Relaxed structures from a DFT study of gaseous Si(vinyl)F; name: fluoro(vinyl)silicon

They can include metastable forms and fragments. An ion may have rearranged or come apart. Learned potentials proposed many of the starting structures.

The neutral form of Si(vinyl)F (2 C, 1 F, 3 H and 1 Si atoms, singlet), relaxed in ωB97X-D3(BJ):
7
pbc="F F F"
Si 0.96 -0.574 1.303
C -0.091 0.92 -0.703
C -0.262 -0.248 -0.074
H 0.707 1.602 -0.407
H -0.714 1.254 -1.529
H -1.063 -0.915 -0.385
F 0.463 -2.039 1.795

The cation of Si(vinyl)F (2 C, 1 F, 3 H and 1 Si atoms, charge +1, doublet), relaxed in ωB97X-D3(BJ):
7
pbc="F F F"
Si 0.996 -0.363 1.26
C -0.276 0.828 -0.825
C -0.242 -0.274 -0.064
H 0.399 1.667 -0.684
H -1 0.922 -1.63
H -0.908 -1.127 -0.185
F 1.032 -1.653 2.129

The anion of Si(vinyl)F (2 C, 1 F, 3 H and 1 Si atoms, charge -1, doublet), relaxed in ωB97X-D3(BJ):
7
pbc="F F F"
Si 0.931 -0.176 1.7
C -0.456 0.126 -0.855
C -0.1 -0.626 0.22
H -0.129 1.16 -0.941
H -1.072 -0.259 -1.667
H -0.47 -1.658 0.23
F 1.297 1.433 1.314
